Relaxed structures: P21/c LaTaO4(001) on I-42d ZnSnP2(110)

2 cells of LaTaO4(001) on 2 of ZnSnP2(110), with [100] along [1-10]; the film is strained by +4.5% and +1.5% in the plane and −1.5% along its normal. The learned potential PET-MAD placed the film on the substrate, for up to three pairs of terminations. DFT then relaxed up to 6 Å on each side of the interface, with the rest of the substrate held and the rest of the film rigid, and the same atoms of each slab alone.

The interface (20 La, 80 O, 48 P, 24 Sn, 20 Ta and 24 Zn atoms), relaxed in r2SCAN+rVV10:
216
Lattice="4.5909 6.5062 0 -9.2205 6.5062 0 0 0 56" pbc="T T F"
P 1.235 3.892 7.122
P -1.08 10.398 7.122
P -1.019 0.788 7.186
P -3.334 7.294 7.186
Sn -5.507 6.217 7.747
Sn 1.399 6.217 7.747
Zn -0.829 3.083 7.78
Zn -3.144 9.589 7.78
Zn 2.241 3.29 9.218
Zn -0.074 9.797 9.218
P -2.381 3.985 9.274
Sn -9.19 6.495 9.333
Sn -2.284 6.495 9.333
P -4.696 10.491 9.274
P -6.864 7.426 9.444
P 0.041 7.426 9.444
P -5.707 4.122 11.233
P 1.199 4.122 11.233
Sn -1.162 3.244 11.349
Sn -3.476 9.75 11.349
Zn -5.755 6.502 11.359
Zn 1.151 6.502 11.359
P -3.501 7.238 11.432
P 3.405 7.238 11.432
P -6.97 7.248 13.245
P -0.065 7.248 13.245
Zn 0 0 13.332
Sn -4.61 3.253 13.332
Sn 2.296 3.253 13.332
Zn -2.315 6.506 13.332
P -2.26 4.138 13.419
P -4.575 10.644 13.419
P -1.102 0.884 15.236
P -3.417 7.391 15.236
Zn -1.157 3.253 15.323
Sn -5.768 6.506 15.323
Sn 1.138 6.506 15.323
Zn -3.472 9.759 15.323
P 1.093 3.995 15.41
P -1.222 10.502 15.41
P -2.36 3.995 17.227
P -4.675 10.502 17.227
Sn 0 0 17.314
Zn -4.61 3.253 17.314
Zn 2.296 3.253 17.314
Sn -2.315 6.506 17.314
P -6.87 7.391 17.401
P 0.036 7.391 17.401
P -5.713 4.138 19.217
P 1.193 4.138 19.217
Sn -1.157 3.253 19.304
Zn -5.768 6.506 19.304
Zn 1.138 6.506 19.304
Sn -3.472 9.759 19.304
P -3.518 7.248 19.391
P 3.388 7.248 19.391
P -6.97 7.248 21.208
P -0.065 7.248 21.208
Zn 0 0 21.295
Sn -4.61 3.253 21.295
Sn 2.296 3.253 21.295
Zn -2.315 6.506 21.295
P -2.26 4.138 21.382
P -4.575 10.644 21.382
P -1.102 0.884 23.199
P -3.417 7.391 23.199
Zn -1.157 3.253 23.286
Sn -5.768 6.506 23.286
Sn 1.138 6.506 23.286
Zn -3.472 9.759 23.286
P 1.093 3.995 23.373
P -1.222 10.502 23.373
P -2.401 3.972 25.12
P -4.691 10.52 25.163
Sn -2.308 6.486 25.271
Sn 4.569 6.516 25.318
Zn -6.914 9.734 25.253
Zn -0.067 9.791 25.339
P -6.865 7.37 25.357
P 0.018 7.424 25.362
Sn -1.151 3.191 27.146
P 1.142 4.235 27.062
Sn -3.49 9.776 27.224
P -5.737 4.135 27.342
Zn -5.755 6.522 27.266
Zn 1.071 6.575 27.291
P -3.515 7.287 27.33
P 3.349 7.197 27.451
Sn 2.256 3.278 29.045
P -2.418 4.27 28.95
P -7.045 7.321 29.016
Zn -2.223 6.696 29.176
Sn 0.104 9.477 29.269
Zn -4.511 12.837 29.289
P 0.154 7.027 29.418
P -4.535 10.457 29.392
O 1.428 3.86 30.873
O -3.127 7.071 30.946
La -0.961 4.512 31.398
La -5.472 7.688 31.358
O 0.271 9.471 31.389
O -4.337 12.727 31.448
O -1.718 2.104 31.887
O -6.301 5.347 31.888
Ta 1.148 7.86 32.125
Ta -3.488 11.202 32.137
O -5.254 10.156 32.285
O -0.642 6.888 32.391
O 1.976 6.066 32.524
O -2.622 9.331 32.555
Ta 2.125 4.12 32.739
Ta -2.492 7.426 32.74
O -2.479 5.233 33.033
O -7.07 8.527 32.986
O 0.251 3.86 33.313
La -0.007 1.216 33.397
La -4.628 4.446 33.423
O -4.356 7.117 33.353
O 0.893 8.558 33.872
O -3.725 11.819 33.895
O 2.611 4.26 34.658
O -2.01 7.503 34.697
La -1.026 5.153 35.019
La -5.633 8.369 35.023
O -1.233 2.187 35.257
O -5.846 5.451 35.263
O -3.123 4.098 35.609
O -7.734 7.36 35.599
Ta 1.518 8.584 35.824
Ta -3.095 11.835 35.836
O 1.409 6.618 35.866
O -3.208 9.88 35.874
O -0.388 8.939 36.447
O -4.999 12.192 36.447
Ta 2.409 4.943 36.518
Ta -2.201 8.196 36.518
O 0.446 4.311 36.741
O -4.164 7.564 36.741
O -1.769 6.392 37.044
O -6.379 9.645 37.044
La 0.192 1.987 37.298
La -4.418 5.24 37.298
O -2.371 2.108 37.662
O -6.981 5.361 37.662
O 2.264 5.498 38.427
O -2.346 8.751 38.427
La -0.294 5.619 38.788
La -4.904 8.872 38.788
O -2.942 4.473 39.042
O -7.552 7.726 39.042
O -0.549 3.293 39.346
O -5.159 6.547 39.346
Ta -2.512 2.664 39.565
Ta -7.123 5.917 39.565
O 0.265 8.434 39.639
O -4.346 11.687 39.639
O 3.07 7.498 40.214
O -1.54 10.751 40.214
Ta 2.969 5.552 40.282
Ta -1.641 8.805 40.282
O -1.573 6.737 40.504
O -6.183 9.99 40.504
O 1.118 5.324 40.809
O -3.492 8.577 40.809
La 0.939 2.461 41.065
La -3.671 5.714 41.065
O -2.719 3.34 41.425
O -7.329 6.593 41.425
O 3.544 5.592 42.189
O -1.066 8.845 42.189
La -0.108 6.468 42.548
La -4.718 9.721 42.548
O -0.291 3.589 42.807
O -4.901 6.842 42.807
O -2.201 5.445 43.111
O -6.811 8.698 43.111
Ta -2.143 3.375 43.328
Ta -6.754 6.628 43.328
O 2.346 7.934 43.404
O -2.265 11.187 43.404
O -4.076 3.812 43.949
O -8.686 7.065 43.949
Ta 3.341 6.255 43.977
Ta -1.27 9.508 43.977
O 1.428 5.588 44.249
O -3.183 8.841 44.249
O -0.691 7.782 44.571
O -5.301 11.035 44.571
La 1.035 3.216 44.836
La -3.575 6.469 44.836
O -1.464 3.47 45.186
O -6.075 6.723 45.186
O 3.122 6.962 45.892
O -1.488 10.215 45.892
La 0.598 6.871 46.376
La -4.013 10.124 46.376
O -1.938 5.899 46.547
O -6.548 9.152 46.547
O 0.459 4.54 46.876
O -4.151 7.793 46.876
O -3.394 3.466 47.292
Ta -1.554 4.052 47.282
O -8.004 6.719 47.292
Ta -6.164 7.306 47.282
Ta 3.808 6.878 47.602
Ta -0.803 10.131 47.602
O -0.649 2.301 47.9
O -5.259 5.554 47.9
O -0.619 8.156 47.881
O -5.23 11.409 47.881
La 2.026 3.857 48.45
O 2.136 6.556 48.384
La -2.585 7.11 48.45
O -2.474 9.809 48.384
O -1.581 4.939 48.904
O -6.191 8.193 48.904

The strained slab of P21/c LaTaO4(001) alone (20 La, 80 O and 20 Ta atoms), relaxed in r2SCAN+rVV10:
120
Lattice="4.5909 6.5062 0 -9.2205 6.5062 0 0 0 32" pbc="T T F"
O 1.106 3.933 7.023
O -3.504 7.188 7.023
La -1.262 4.081 7.478
La -5.872 7.335 7.478
O -3.746 3.129 7.562
O -8.356 6.382 7.562
O -1.58 1.881 8.02
O -6.19 5.135 8.019
O -0.699 7.184 8.017
O -5.309 10.436 8.017
Ta 1.08 7.931 8.32
Ta -3.53 11.184 8.32
Ta 1.963 4.175 8.647
Ta -2.647 7.428 8.647
O 1.885 6.104 8.665
O -2.725 9.357 8.666
O -2.411 5.378 9.044
O -7.021 8.632 9.044
O 0.112 3.883 9.395
O -4.498 7.136 9.395
La 0.052 1.201 9.554
La -4.558 4.454 9.554
O 0.783 8.546 10.031
O -3.828 11.799 10.031
O 2.551 4.288 10.736
O -2.059 7.541 10.736
La -0.98 5.262 11.091
La -5.59 8.516 11.091
O -1.249 2.109 11.348
O -5.859 5.361 11.349
O -3.079 4.106 11.672
O -7.689 7.359 11.672
O 1.352 6.633 11.987
Ta 1.518 8.584 11.95
O -3.259 9.886 11.986
Ta -3.093 11.837 11.95
O -0.393 8.946 12.525
O -5.004 12.199 12.525
Ta 2.404 4.95 12.596
Ta -2.206 8.203 12.596
O 0.441 4.319 12.819
O -4.17 7.572 12.819
O -1.774 6.4 13.123
O -6.385 9.653 13.123
La 0.187 1.995 13.376
La -4.423 5.248 13.376
O -2.376 2.116 13.74
O -6.987 5.369 13.74
O 2.259 5.506 14.505
O -2.351 8.759 14.505
La -0.299 5.626 14.866
La -4.91 8.879 14.866
O -2.947 4.48 15.12
O -7.557 7.733 15.12
O -0.554 3.301 15.424
O -5.164 6.554 15.424
Ta -2.518 2.672 15.643
Ta -7.128 5.925 15.643
O 0.26 8.441 15.717
O -4.351 11.694 15.717
O 3.065 7.506 16.292
O -1.545 10.759 16.292
Ta 2.964 5.559 16.36
Ta -1.646 8.812 16.36
O -1.578 6.745 16.582
O -6.189 9.998 16.582
O 1.113 5.331 16.887
O -3.497 8.585 16.887
La 0.934 2.468 17.143
La -3.676 5.721 17.143
O -2.724 3.348 17.503
O -7.334 6.601 17.503
O 3.539 5.599 18.267
O -1.071 8.852 18.267
La -0.113 6.475 18.626
La -4.724 9.728 18.626
O -0.296 3.596 18.885
O -4.906 6.85 18.885
O -2.206 5.452 19.189
O -6.816 8.706 19.189
Ta -2.149 3.383 19.406
Ta -6.759 6.636 19.406
O 2.341 7.942 19.482
O -2.27 11.195 19.482
O -4.081 3.819 20.027
O -8.691 7.073 20.027
Ta 3.336 6.263 20.055
Ta -1.275 9.516 20.055
O 1.423 5.595 20.327
O -3.188 8.849 20.327
O -0.696 7.79 20.649
O -5.306 11.043 20.649
La 1.03 3.223 20.914
La -3.581 6.476 20.914
O -1.47 3.478 21.264
O -6.08 6.731 21.264
O 3.117 6.969 21.971
O -1.493 10.223 21.971
La 0.593 6.878 22.454
La -4.018 10.132 22.454
O -1.943 5.907 22.625
O -6.554 9.16 22.625
O 0.454 4.548 22.954
O -4.156 7.801 22.954
O -3.399 3.473 23.37
Ta -1.559 4.06 23.36
O -8.009 6.727 23.37
Ta -6.169 7.313 23.36
Ta 3.803 6.886 23.68
Ta -0.808 10.139 23.68
O -0.654 2.308 23.979
O -5.264 5.561 23.979
O -0.625 8.164 23.959
O -5.235 11.417 23.959
La 2.021 3.864 24.528
O 2.131 6.564 24.462
La -2.59 7.117 24.528
O -2.479 9.817 24.462
O -1.586 4.947 24.982
O -6.197 8.2 24.982
